Relaxed surfaces of Co12Ni9Te4 (P4mm)

Miller indices refer to the conventional cell with roughly a = 5.1 Å, c = 13.1 Å. A slab's termination, or an adsorbate's site, needn't be the most stable one. Unless it was free, the lattice is the bulk crystal's, which may come from another functional.

A (001) slab (12 Co, 9 Ni and 4 Te atoms, net moment 27.5 μB), relaxed in r2SCAN with the first 12 atoms held:
25
Lattice="5.0927 0 0 0 5.0927 0 0 0 24.8129" pbc="T T F"
Co 0 0 10.596
Co 2.546 0 10.6
Co 0 2.546 10.6
Co 2.546 2.546 10.596
Co 1.275 1.275 12.28
Co 3.818 1.275 12.28
Co 1.275 3.818 12.28
Co 3.818 3.818 12.28
Co 0 0 13.947
Co 2.546 0 13.953
Co 0 2.546 13.953
Co 2.546 2.546 13.973
Te 0 0 7.14
Te 2.546 2.546 7.139
Ni 1.273 1.273 8.897
Ni 3.82 1.273 8.897
Ni 1.273 3.82 8.897
Ni 3.82 3.82 8.897
Ni 1.285 1.285 15.654
Ni 3.808 1.285 15.654
Ni 1.285 3.808 15.654
Ni 3.808 3.808 15.654
Ni 0 0 17.367
Te 2.546 0 17.537
Te 0 2.546 17.537

A (100) slab (36 Co, 27 Ni and 12 Te atoms, net moment 84.4 μB), relaxed in r2SCAN with the first 25 atoms held:
75
Lattice="5.0927 0 0 0 13.0997 0 0 0 28.2707" pbc="T T F"
Co 0 1.674 12.223
Co 2.546 1.693 12.223
Te 0 5.19 12.223
Te 2.546 7.95 12.223
Co 0 11.42 12.223
Co 2.546 11.416 12.223
Co 1.275 0 13.494
Co 3.818 0 13.494
Ni 1.268 3.379 13.501
Ni 3.824 3.379 13.501
Ni 1.279 9.714 13.49
Ni 3.814 9.714 13.49
Co 0 1.667 14.769
Co 2.546 1.674 14.769
Te 2.546 5.19 14.769
Ni 0 5.403 14.769
Te 0 7.984 14.769
Co 0 11.416 14.769
Co 2.546 11.42 14.769
Co 1.275 0 16.044
Co 3.818 0 16.044
Ni 1.268 3.379 16.037
Ni 3.824 3.379 16.037
Ni 1.279 9.714 16.048
Ni 3.814 9.714 16.048
Te 2.546 9.963 5.857
Te 0 3.616 6.208
Co 0 12.136 6.713
Co 2.546 12.301 6.703
Co 0 1.383 7.235
Co 2.546 1.526 7.257
Ni 1.278 10.492 7.979
Ni 3.814 10.492 7.979
Ni 1.244 3.31 8.385
Ni 3.849 3.31 8.385
Co 1.28 12.986 8.541
Co 3.812 12.986 8.541
Te 0 8.527 9.082
Te 2.546 5.23 9.392
Ni 0 5.118 9.636
Co 0 1.641 9.675
Co 2.546 1.638 9.669
Co 0 11.396 9.831
Co 2.546 11.394 9.836
Ni 1.293 3.369 10.916
Ni 3.799 3.369 10.916
Co 1.272 0.007 11.012
Co 3.821 0.007 11.012
Ni 1.266 9.68 10.963
Ni 3.827 9.68 10.963
Co 0 1.708 17.292
Co 2.546 1.723 17.268
Co 0 11.391 17.282
Co 2.546 11.386 17.278
Te 0 5.194 17.47
Te 2.546 7.979 17.461
Co 1.282 0.013 18.464
Co 3.811 0.013 18.464
Ni 1.291 3.373 18.565
Ni 3.802 3.373 18.565
Ni 1.249 9.752 18.611
Ni 3.844 9.752 18.611
Co 2.546 1.64 19.735
Co 2.546 11.471 19.7
Co 0 1.587 19.8
Co 0 11.534 19.761
Ni 0 3.889 20.597
Te 0 8.859 20.711
Te 2.546 4.345 20.755
Co 1.352 13.088 21.054
Co 3.741 13.088 21.054
Ni 1.364 10.79 21.61
Ni 3.728 10.79 21.61
Ni 1.296 2.248 21.72
Ni 3.797 2.248 21.72

A (112) slab (48 Co, 36 Ni and 16 Te atoms, net moment 109 μB), relaxed in r2SCAN with the first 42 atoms held:
100
Lattice="7.2022 0 0 0 14.949 0 0 0 28.5706" pbc="T T F"
Ni 1.792 3.308 11.871
Ni 5.41 3.308 11.871
Co 0 7.141 11.926
Co 3.601 7.143 11.922
Ni 1.794 10.97 11.974
Ni 5.409 10.97 11.974
Co 0 4.799 12.691
Co 3.601 4.799 12.691
Co 1.801 8.608 12.73
Co 5.402 8.608 12.73
Ni 0 12.744 12.949
Ni 0 2.444 13.441
Ni 3.601 2.436 13.455
Co 1.798 6.274 13.502
Co 5.404 6.274 13.502
Ni 0 10.106 13.545
Ni 3.601 10.099 13.558
Te 3.601 0.027 14.176
Te 0 0.057 14.193
Co 1.801 3.935 14.27
Co 5.402 3.935 14.27
Co 3.601 7.735 14.305
Co 0 7.758 14.317
Te 1.801 11.69 14.424
Te 5.402 11.69 14.424
Ni 1.809 1.573 15.026
Ni 5.393 1.573 15.026
Co 0 5.408 15.077
Co 3.601 5.406 15.082
Ni 1.807 9.235 15.129
Ni 5.395 9.235 15.129
Co 0 3.064 15.846
Co 3.601 3.064 15.846
Co 1.801 6.873 15.886
Co 5.402 6.873 15.886
Ni 3.601 11.009 16.105
Ni 0 0.701 16.611
Ni 3.601 0.709 16.597
Co 1.803 4.539 16.657
Co 5.399 4.539 16.657
Ni 0 8.364 16.713
Ni 3.601 8.371 16.701
Ni 0 6.179 7.264
Ni 3.601 6.328 7.32
Te 0 3.741 7.638
Te 3.601 3.848 7.589
Co 1.724 7.521 8.122
Co 5.478 7.521 8.122
Ni 1.792 5.153 8.69
Ni 5.41 5.153 8.69
Co 3.601 8.77 8.861
Co 0 8.988 8.938
Co 3.601 6.535 9.614
Co 0 6.606 9.574
Co 1.949 10.289 9.656
Co 5.253 10.289 9.656
Ni 0 4.221 10.234
Ni 3.601 4.202 10.227
Ni 0 11.517 10.225
Co 1.81 8.016 10.416
Co 5.393 8.016 10.416
Ni 3.601 11.841 10.622
Te 1.643 13.312 10.816
Te 5.559 13.312 10.816
Te 0 1.832 10.962
Te 3.601 1.809 10.972
Co 1.8 5.655 11.117
Co 5.403 5.655 11.117
Co 0 9.426 11.244
Co 3.601 9.479 11.22
Ni 3.601 14.433 11.742
Co 1.779 2.188 17.377
Co 5.424 2.188 17.377
Co 0 6.033 17.443
Co 3.601 6.035 17.46
Te 3.601 13.272 17.577
Te 1.77 9.925 17.679
Te 5.432 9.925 17.679
Co 3.601 3.68 18.148
Co 0 3.715 18.154
Ni 1.803 14.866 18.158
Ni 5.399 14.866 18.158
Ni 1.827 7.472 18.304
Ni 5.375 7.472 18.304
Co 3.601 1.42 18.893
Co 0 1.458 18.905
Co 1.818 5.132 18.992
Co 5.384 5.132 18.992
Ni 0 8.853 19.299
Te 0 14.021 19.62
Co 1.804 2.843 19.667
Co 5.398 2.843 19.667
Ni 0 6.505 19.878
Ni 3.601 6.625 19.885
Co 3.601 4.239 20.446
Co 0 4.196 20.467
Te 1.793 8.014 20.981
Te 5.409 8.014 20.981
Ni 1.798 5.535 21.274
Ni 5.404 5.535 21.274

A (111) slab (36 Co, 27 Ni and 12 Te atoms, net moment 81.4 μB), relaxed in r2SCAN with the first 29 atoms held:
75
Lattice="7.2022 0 0 3.6011 13.5857 0 0 0 24.7415" pbc="T T F"
Ni 3.601 6.983 10.602
Ni 7.202 6.978 10.618
Ni 1.807 0.394 10.667
Ni 5.395 0.394 10.667
Co 5.402 8.625 11.062
Co 9.003 8.625 11.062
Ni 3.601 2.346 11.204
Co 3.601 10.246 11.505
Co 7.202 10.244 11.51
Te 3.601 4.835 11.888
Te 7.202 4.802 11.879
Co 5.402 11.859 11.951
Co 9.003 11.859 11.951
Ni 1.792 6.503 12.346
Ni 5.41 6.503 12.346
Ni 3.601 13.501 12.41
Ni 7.202 13.504 12.396
Co 3.601 8.144 12.797
Co 7.202 8.144 12.797
Te 1.801 1.664 12.883
Te 5.402 1.664 12.883
Co 5.404 9.768 13.244
Co 9 9.768 13.244
Co 3.601 11.375 13.685
Co 7.202 11.4 13.692
Ni 3.601 6.024 14.09
Ni 7.202 6.028 14.075
Ni 5.395 13.025 14.139
Ni 9.01 13.025 14.139
Ni 7.202 8.225 7.221
Ni 3.601 8.347 7.224
Co 5.458 9.698 7.744
Co 8.947 9.698 7.744
Te 7.202 5.903 8.14
Te 3.601 6.021 8.079
Co 3.601 11.13 8.16
Co 7.202 11.302 8.177
Co 5.286 12.784 8.576
Co 9.119 12.784 8.576
Ni 3.601 0.592 8.878
Ni 5.42 7.525 8.856
Ni 8.984 7.525 8.856
Ni 7.202 0.914 9.125
Te 1.929 2.455 9.052
Te 5.273 2.455 9.052
Co 3.601 9.101 9.403
Co 7.202 9.14 9.379
Ni 7.202 3.889 9.56
Co 5.392 10.744 9.84
Co 9.012 10.744 9.84
Co 7.202 12.315 10.3
Co 3.601 12.356 10.277
Co 5.384 7.648 14.491
Co 9.02 7.648 14.491
Ni 7.202 1.363 14.882
Co 3.601 9.303 14.895
Co 7.202 9.288 14.899
Co 5.402 10.914 15.361
Co 9.003 10.914 15.361
Te 7.202 3.925 15.607
Ni 1.789 5.622 15.779
Ni 5.413 5.622 15.779
Ni 3.601 12.55 15.87
Ni 7.202 12.56 15.859
Co 3.601 7.286 16.143
Co 7.202 7.269 16.147
Te 1.819 0.594 16.61
Te 5.383 0.594 16.61
Co 5.391 8.843 16.561
Co 9.014 8.843 16.561
Co 3.601 10.391 16.989
Co 7.202 10.385 16.985
Te 3.601 5.124 17.382
Ni 5.405 11.847 17.478
Ni 8.999 11.847 17.478

A (110) slab (36 Co, 27 Ni and 12 Te atoms, net moment 81.5 μB), relaxed in r2SCAN with the first 25 atoms held:
75
Lattice="7.2022 0 0 0 13.0997 0 0 0 23.2709" pbc="T T F"
Co 1.803 0 10.731
Co 5.399 0 10.731
Co 0 1.667 10.731
Co 3.601 1.693 10.731
Ni 1.794 3.379 10.731
Ni 5.409 3.379 10.731
Ni 0 5.403 10.731
Te 0 7.984 10.731
Te 3.601 7.95 10.731
Ni 1.809 9.714 10.731
Ni 5.393 9.714 10.731
Co 0 11.416 10.731
Co 3.601 11.416 10.731
Co 0 0 12.534
Co 3.601 0 12.529
Co 1.801 1.674 12.532
Co 5.402 1.674 12.532
Ni 0 3.379 12.525
Ni 3.601 3.379 12.539
Te 1.801 5.19 12.532
Te 5.402 5.19 12.532
Ni 0 9.714 12.54
Ni 3.601 9.714 12.523
Co 1.801 11.42 12.532
Co 5.402 11.42 12.532
Te 0 9.807 5.467
Te 3.601 8.071 6.798
Ni 1.837 3.236 7.224
Ni 5.365 3.236 7.224
Ni 1.807 9.77 7.162
Ni 5.395 9.77 7.162
Co 0 1.644 7.282
Co 3.601 1.628 7.272
Ni 3.601 5.568 7.255
Co 3.601 11.449 7.274
Co 0 11.479 7.291
Co 1.792 13.093 7.295
Co 5.41 13.093 7.295
Te 1.749 5.202 8.762
Te 5.453 5.202 8.762
Ni 3.601 3.433 8.942
Ni 3.601 9.644 8.878
Ni 0 9.735 8.941
Co 0 0.001 9.008
Co 1.808 1.679 8.979
Co 5.394 1.679 8.979
Ni 0 3.374 8.953
Co 1.798 11.374 8.964
Co 5.404 11.374 8.964
Co 3.601 13.091 8.993
Co 3.601 1.67 14.248
Co 1.795 0.023 14.268
Co 5.407 0.023 14.268
Co 0 1.695 14.26
Ni 1.832 3.39 14.332
Ni 5.37 3.39 14.332
Ni 1.815 9.718 14.344
Ni 5.387 9.718 14.344
Co 0 11.418 14.26
Co 3.601 11.44 14.285
Ni 3.601 5.288 14.631
Te 3.601 7.943 14.623
Te 0 8.039 14.648
Co 3.601 0.078 16.012
Co 1.723 1.641 16.02
Co 5.479 1.641 16.02
Ni 0 3.319 15.998
Co 1.841 11.521 15.99
Co 5.361 11.521 15.99
Co 0 13.064 15.985
Ni 3.601 3.087 16.142
Ni 3.601 9.945 16.089
Ni 0 10.043 16.11
Te 1.867 4.781 16.572
Te 5.336 4.781 16.572
